Relaxed structures from a DFT study of SiH4 adsorbed on α-cristobalite SiO2(101) with 4.9 Si-CH3 per nm²

They can include metastable forms and reference structures, such as a clean host or a free molecule. Learned potentials proposed many of the starting structures, and made any amorphous part.

A slab (C8H36O56Si33), relaxed in r2SCAN+rVV10 with the first 40 atoms held:
133
Lattice="12.8567 0 0 -2.0524 12.6918 0 0 0 26" pbc="T T F"
H 7.08 2.814 5
H 3.353 5.987 5
H -0.375 9.16 5
H 8.755 12.333 5
H 1.73 0.184 5.474
H 10.859 3.357 5.474
H 7.132 6.53 5.474
H 3.405 9.703 5.474
O 5.86 1.102 6.332
O 2.133 4.275 6.332
O 11.262 7.448 6.332
O 7.535 10.621 6.332
Si 6.589 2.542 6.355
Si 2.862 5.715 6.355
Si -0.866 8.888 6.355
Si 8.264 12.061 6.355
Si 2.254 0.294 6.843
O 9.267 0.518 6.773
Si 11.383 3.467 6.843
O 5.539 3.691 6.773
Si 7.656 6.64 6.843
O 1.812 6.864 6.773
Si 3.929 9.813 6.843
O 10.941 10.037 6.773
O 0 2.816 6.898
O 9.129 5.989 6.898
O 5.402 9.162 6.898
O 1.675 12.335 6.898
Si 5.232 0.017 7.345
O 2.383 1.84 7.29
Si 1.505 3.19 7.345
O 11.512 5.013 7.29
Si 10.634 6.363 7.345
O 7.785 8.186 7.29
Si 6.907 9.536 7.345
O 4.058 11.358 7.29
O 7.806 2.577 7.414
O 4.078 5.75 7.414
O 0.351 8.923 7.414
O 9.48 12.096 7.414
Si 9.104 1.719 7.843
Si 5.375 4.893 7.841
Si 1.648 8.066 7.841
Si 10.777 11.239 7.841
O 10.408 2.674 7.865
O 6.68 5.846 7.865
O 2.954 9.018 7.865
O -0.774 12.19 7.865
O 5.271 0.633 8.841
O 1.55 3.816 8.837
O 10.675 6.974 8.843
O 6.953 10.149 8.842
O 8.905 1.12 9.326
O 5.163 4.293 9.32
O 1.436 7.471 9.323
O 10.56 10.643 9.321
Si 4.732 0.367 10.338
O 0.244 2.116 10.328
Si 1.004 3.541 10.329
Si 10.136 6.716 10.341
Si 6.413 9.888 10.339
O 9.371 5.296 10.38
O 5.654 8.465 10.373
O 1.926 11.633 10.368
O 5.383 11.062 10.746
Si 9.539 1.279 10.803
O 3.7 1.534 10.758
O 7.268 3.764 10.833
Si 5.806 4.449 10.792
O -0.027 4.705 10.76
O 3.544 6.943 10.831
Si 2.081 7.624 10.794
O 9.113 7.895 10.751
O -0.187 10.112 10.822
Si -1.647 10.8 10.79
O 11.002 0.599 10.866
O 9.691 2.833 11.227
O 5.964 6.002 11.22
O 2.232 9.176 11.229
O -1.484 12.354 11.213
Si 12.505 0.997 11.341
Si 1.3 10.504 11.35
O 5.944 0.404 11.411
O 2.208 3.562 11.412
Si 8.756 4.158 11.358
O 11.348 6.745 11.415
Si 5.035 7.33 11.352
O 7.62 9.921 11.419
O 8.557 0.535 11.846
O 4.827 3.707 11.838
O 1.108 6.873 11.84
O 10.236 10.062 11.844
Si 5.21 12.248 11.843
Si 3.534 2.727 11.85
Si -0.19 5.9 11.851
Si 8.944 9.08 11.852
C 12.513 1.609 13.086
C 8.677 4.708 13.117
C 4.961 7.887 13.11
C 1.207 11.076 13.102
H 4.148 8.604 13.235
H 0.356 11.749 13.22
H 11.573 2.118 13.312
H 0.467 2.315 13.27
H 7.835 5.388 13.255
H 9.582 5.226 13.439
H 5.883 8.365 13.441
H 2.101 11.612 13.423
C 5.021 11.576 13.547
C 3.366 2.087 13.568
C -0.363 5.262 13.57
H 7.999 7.654 13.632
C 8.781 8.41 13.559
H 4.166 10.905 13.628
H 2.558 1.362 13.665
H 11.715 4.505 13.655
H 12.628 0.779 13.785
H 8.523 3.848 13.773
H 4.762 7.036 13.766
H 1.058 10.226 13.772
H 5.911 11.005 13.819
H 4.296 1.6 13.871
H 0.579 4.814 13.894
H 9.723 7.946 13.861
H 8.493 11.807 13.87
H 3.176 2.905 14.266
H -0.599 6.076 14.259
H 8.554 9.205 14.272
H 4.896 12.379 14.277
H 9.617 0.932 15.177
Si 8.254 12.314 15.241
H 9.548 12.467 15.949
H 7.412 11.347 15.987

A slab (C8H36O56Si33), relaxed in r2SCAN+rVV10 with the first 40 atoms held:
133
Lattice="12.8567 0 0 -2.0524 12.6918 0 0 0 26" pbc="T T F"
H 7.08 2.814 5
H 3.353 5.987 5
H -0.375 9.16 5
H 8.755 12.333 5
H 1.73 0.184 5.474
H 10.859 3.357 5.474
H 7.132 6.53 5.474
H 3.405 9.703 5.474
O 5.86 1.102 6.332
O 2.133 4.275 6.332
O 11.262 7.448 6.332
O 7.535 10.621 6.332
Si 6.589 2.542 6.355
Si 2.862 5.715 6.355
Si -0.866 8.888 6.355
Si 8.264 12.061 6.355
Si 2.254 0.294 6.843
O 9.267 0.518 6.773
Si 11.383 3.467 6.843
O 5.539 3.691 6.773
Si 7.656 6.64 6.843
O 1.812 6.864 6.773
Si 3.929 9.813 6.843
O 10.941 10.037 6.773
O 0 2.816 6.898
O 9.129 5.989 6.898
O 5.402 9.162 6.898
O 1.675 12.335 6.898
Si 5.232 0.017 7.345
O 2.383 1.84 7.29
Si 1.505 3.19 7.345
O 11.512 5.013 7.29
Si 10.634 6.363 7.345
O 7.785 8.186 7.29
Si 6.907 9.536 7.345
O 4.058 11.358 7.29
O 7.806 2.577 7.414
O 4.078 5.75 7.414
O 0.351 8.923 7.414
O 9.48 12.096 7.414
Si 9.104 1.719 7.843
Si 5.375 4.893 7.841
Si 1.648 8.066 7.841
Si 10.777 11.239 7.841
O 10.408 2.673 7.865
O 6.68 5.846 7.865
O 2.954 9.018 7.865
O -0.774 12.191 7.865
O 5.271 0.632 8.842
O 1.55 3.816 8.837
O 10.673 6.975 8.842
O 6.953 10.149 8.842
O 8.904 1.121 9.326
O 5.163 4.293 9.32
O 1.435 7.47 9.323
O 10.56 10.642 9.321
Si 4.732 0.365 10.338
O 0.247 2.115 10.33
Si 1.006 3.54 10.329
Si 10.136 6.715 10.341
Si 6.412 9.886 10.339
O 9.374 5.294 10.377
O 5.655 8.462 10.371
O 1.927 11.63 10.367
O 5.381 11.058 10.748
Si 9.54 1.279 10.802
O 3.7 1.531 10.76
O 7.269 3.763 10.831
Si 5.807 4.447 10.791
O -0.026 4.704 10.761
O 3.544 6.941 10.829
Si 2.081 7.622 10.794
O 9.113 7.891 10.757
O -0.187 10.11 10.824
Si -1.647 10.799 10.79
O 11.003 0.599 10.864
O 9.69 2.832 11.23
O 5.964 6 11.22
O 2.232 9.174 11.23
O -1.484 12.353 11.212
Si 12.506 0.996 11.342
Si 1.301 10.502 11.35
O 5.944 0.4 11.412
O 2.211 3.562 11.412
Si 8.757 4.158 11.357
O 11.349 6.745 11.414
Si 5.035 7.328 11.351
O 7.619 9.919 11.42
O 8.558 0.531 11.844
O 4.829 3.704 11.837
O 1.109 6.871 11.84
O 10.235 10.062 11.844
Si 5.211 12.245 11.844
Si 3.535 2.725 11.851
Si -0.189 5.898 11.851
Si 8.943 9.079 11.854
C 12.511 1.603 13.088
C 8.675 4.714 13.114
C 4.959 7.887 13.107
C 1.21 11.077 13.101
H 7.838 5.403 13.245
H 4.151 8.61 13.229
H 0.374 11.77 13.214
H 11.569 2.105 13.317
H 0.46 2.314 13.272
H 9.582 5.225 13.439
H 5.883 8.36 13.441
H 2.114 11.591 13.428
C 5.028 11.577 13.55
C 3.366 2.088 13.57
C -0.366 5.261 13.57
H 8.001 7.659 13.64
C 8.778 8.419 13.565
H 4.18 10.897 13.634
H 2.55 1.373 13.671
H 11.712 4.503 13.652
H 12.632 0.772 13.785
H 8.51 3.858 13.772
H 4.753 7.039 13.764
H 1.035 10.23 13.77
H 5.925 11.017 13.823
H 4.291 1.59 13.87
H 0.575 4.814 13.897
H 9.722 7.964 13.874
H 8.507 11.819 13.991
H 3.187 2.909 14.267
H -0.606 6.075 14.258
H 8.545 9.219 14.271
H 4.895 12.382 14.276
H 9.506 1.044 15.033
Si 8.174 12.465 15.282
H 11.473 0.051 16.035
H 7.318 11.56 16.086

A slab (C8H36O56Si33), relaxed in r2SCAN+rVV10 with the first 40 atoms held:
133
Lattice="12.8567 0 0 -2.0524 12.6918 0 0 0 26" pbc="T T F"
H 7.08 2.814 5
H 3.353 5.987 5
H -0.375 9.16 5
H 8.755 12.333 5
H 1.73 0.184 5.474
H 10.859 3.357 5.474
H 7.132 6.53 5.474
H 3.405 9.703 5.474
O 5.86 1.102 6.332
O 2.133 4.275 6.332
O 11.262 7.448 6.332
O 7.535 10.621 6.332
Si 6.589 2.542 6.355
Si 2.862 5.715 6.355
Si -0.866 8.888 6.355
Si 8.264 12.061 6.355
Si 2.254 0.294 6.843
O 9.267 0.518 6.773
Si 11.383 3.467 6.843
O 5.539 3.691 6.773
Si 7.656 6.64 6.843
O 1.812 6.864 6.773
Si 3.929 9.813 6.843
O 10.941 10.037 6.773
O 0 2.816 6.898
O 9.129 5.989 6.898
O 5.402 9.162 6.898
O 1.675 12.335 6.898
Si 5.232 0.017 7.345
O 2.383 1.84 7.29
Si 1.505 3.19 7.345
O 11.512 5.013 7.29
Si 10.634 6.363 7.345
O 7.785 8.186 7.29
Si 6.907 9.536 7.345
O 4.058 11.358 7.29
O 7.806 2.577 7.414
O 4.078 5.75 7.414
O 0.351 8.923 7.414
O 9.48 12.096 7.414
Si 9.104 1.719 7.843
Si 5.375 4.893 7.841
Si 1.648 8.066 7.841
Si 10.777 11.239 7.84
O 10.408 2.674 7.865
O 6.681 5.845 7.865
O 2.954 9.018 7.865
O -0.774 12.19 7.865
O 5.272 0.632 8.841
O 1.552 3.816 8.837
O 10.675 6.976 8.842
O 6.953 10.149 8.842
O 8.904 1.121 9.326
O 5.162 4.293 9.32
O 1.435 7.47 9.322
O 10.558 10.641 9.319
Si 4.736 0.363 10.338
O 0.251 2.111 10.325
Si 1.008 3.537 10.329
Si 10.139 6.713 10.341
Si 6.416 9.883 10.34
O 9.379 5.289 10.374
O 5.661 8.458 10.368
O 1.934 11.626 10.366
Si 9.541 1.277 10.802
O 3.701 1.526 10.762
O 7.271 3.763 10.826
Si 5.808 4.445 10.791
O -0.025 4.699 10.762
O 3.546 6.942 10.823
Si 2.082 7.62 10.793
O 9.113 7.886 10.759
O -0.185 10.11 10.811
Si -1.645 10.797 10.786
O 5.383 11.053 10.752
O 11.005 0.599 10.86
O 9.691 2.83 11.232
O 5.963 5.997 11.224
O 2.231 9.171 11.233
O -1.483 12.35 11.21
Si 12.508 0.994 11.338
Si 5.036 7.328 11.349
Si 1.301 10.5 11.346
O 5.949 0.4 11.411
O 2.213 3.558 11.412
Si 8.758 4.157 11.354
O 11.352 6.741 11.413
O 7.624 9.916 11.42
O 8.563 0.528 11.844
O 4.832 3.698 11.836
O 1.113 6.865 11.839
O 10.242 10.056 11.841
Si 5.214 12.244 11.846
Si 3.537 2.721 11.851
Si -0.187 5.894 11.851
Si 8.948 9.076 11.854
C 12.513 1.605 13.084
C 8.671 4.719 13.108
C 4.954 7.894 13.102
C 1.194 11.076 13.096
H 7.858 5.438 13.223
H 4.169 8.645 13.208
H 0.383 11.8 13.189
H 11.569 2.103 13.313
H 0.459 2.32 13.264
H 9.591 5.198 13.446
H 5.889 8.336 13.449
H 2.109 11.556 13.445
C 3.372 2.086 13.571
C -0.362 5.259 13.571
C 8.792 8.419 13.567
H 4.169 10.923 13.65
C 5.031 11.583 13.554
H 2.546 1.384 13.68
H 11.719 4.498 13.655
H 8 7.677 13.657
H 12.64 0.777 13.783
H 8.464 3.872 13.766
H 4.708 7.057 13.758
H 0.972 10.237 13.758
H 5.918 11.004 13.821
H 4.291 1.573 13.861
H 0.581 4.814 13.897
H 9.731 7.944 13.86
H 8.501 11.807 13.871
H 3.214 2.909 14.27
H -0.602 6.073 14.259
H 8.588 9.224 14.277
H 4.924 12.393 14.279
H 9.606 0.942 15.152
Si 8.253 12.33 15.235
H 9.543 12.505 15.945
H 7.417 11.367 15.992

A slab (C8H36O56Si33), relaxed in r2SCAN+rVV10 with the first 40 atoms held:
133
Lattice="12.8567 0 0 -2.0524 12.6918 0 0 0 26" pbc="T T F"
H 7.08 2.814 5
H 3.353 5.987 5
H -0.375 9.16 5
H 8.755 12.333 5
H 1.73 0.184 5.474
H 10.859 3.357 5.474
H 7.132 6.53 5.474
H 3.405 9.703 5.474
O 5.86 1.102 6.332
O 2.133 4.275 6.332
O 11.262 7.448 6.332
O 7.535 10.621 6.332
Si 6.589 2.542 6.355
Si 2.862 5.715 6.355
Si -0.866 8.888 6.355
Si 8.264 12.061 6.355
Si 2.254 0.294 6.843
O 9.267 0.518 6.773
Si 11.383 3.467 6.843
O 5.539 3.691 6.773
Si 7.656 6.64 6.843
O 1.812 6.864 6.773
Si 3.929 9.813 6.843
O 10.941 10.037 6.773
O 0 2.816 6.898
O 9.129 5.989 6.898
O 5.402 9.162 6.898
O 1.675 12.335 6.898
Si 5.232 0.017 7.345
O 2.383 1.84 7.29
Si 1.505 3.19 7.345
O 11.512 5.013 7.29
Si 10.634 6.363 7.345
O 7.785 8.186 7.29
Si 6.907 9.536 7.345
O 4.058 11.358 7.29
O 7.806 2.577 7.414
O 4.078 5.75 7.414
O 0.351 8.923 7.414
O 9.48 12.096 7.414
Si 9.104 1.72 7.841
Si 5.375 4.893 7.841
Si 1.648 8.066 7.841
Si 10.778 11.239 7.841
O 10.409 2.673 7.865
O 6.681 5.845 7.865
O 2.953 9.018 7.865
O -0.774 12.191 7.865
O 5.277 0.631 8.842
O 1.551 3.807 8.841
O 10.675 6.977 8.843
O 6.949 10.154 8.841
O 8.896 1.124 9.322
O 5.16 4.293 9.32
O 1.436 7.464 9.32
O 10.566 10.636 9.32
Si 4.748 0.349 10.34
Si 1.024 3.524 10.34
Si 10.153 6.695 10.343
Si 6.423 9.867 10.339
O 0.279 2.094 10.353
O 9.413 5.261 10.364
O 5.68 8.435 10.352
O 1.946 11.613 10.357
O 11.014 0.589 10.819
Si 9.547 1.263 10.792
O 3.712 1.508 10.774
O 7.284 3.757 10.802
Si 5.819 4.435 10.786
O -0.014 4.68 10.777
O 3.557 6.928 10.809
Si 2.093 7.607 10.787
O 9.112 7.848 10.783
O -0.17 10.099 10.812
Si -1.634 10.779 10.787
O 5.378 11.016 10.781
O 9.691 2.809 11.249
O 5.971 5.984 11.229
O 2.246 9.158 11.226
O -1.481 12.329 11.226
Si 12.506 0.971 11.339
Si 8.767 4.144 11.346
Si 5.045 7.316 11.339
Si 1.317 10.488 11.341
O 5.961 0.379 11.412
O 2.238 3.555 11.413
O 11.37 6.732 11.41
O 7.639 9.901 11.409
O 8.581 0.494 11.828
O 4.857 3.679 11.836
O 1.13 6.852 11.837
O 10.257 10.024 11.835
Si 3.555 2.71 11.856
Si -0.172 5.884 11.857
Si 8.954 9.057 11.858
Si 5.224 12.224 11.857
C 12.431 1.554 13.088
C 8.648 4.736 13.088
H 7.918 5.546 13.143
C 4.956 7.9 13.087
C 1.233 11.063 13.092
H 11.636 2.296 13.186
H 4.122 8.596 13.197
H 0.413 11.775 13.204
H 0.504 2.016 13.422
H 5.863 8.415 13.407
H 2.15 11.555 13.419
H 9.594 5.109 13.482
C 3.392 2.084 13.58
C -0.345 5.259 13.58
C 8.784 8.447 13.587
C 5.06 11.614 13.587
H 2.598 1.346 13.685
H 8.3 3.928 13.735
H 11.705 4.534 13.683
H 7.955 7.751 13.708
H 4.272 10.87 13.698
H 12.202 0.72 13.756
H 4.783 7.059 13.762
H 1.04 10.221 13.76
H 4.329 1.612 13.885
H 0.583 4.772 13.889
H 9.7 7.932 13.886
H 6.001 11.158 13.905
H 9.239 1.512 14.259
H 3.192 2.905 14.271
H -0.536 6.083 14.271
H 8.632 9.283 14.272
H 4.845 12.444 14.265
Si 9.688 1.717 15.655
H 10.537 2.93 15.735
H 10.468 0.54 16.105
H 8.507 1.888 16.536
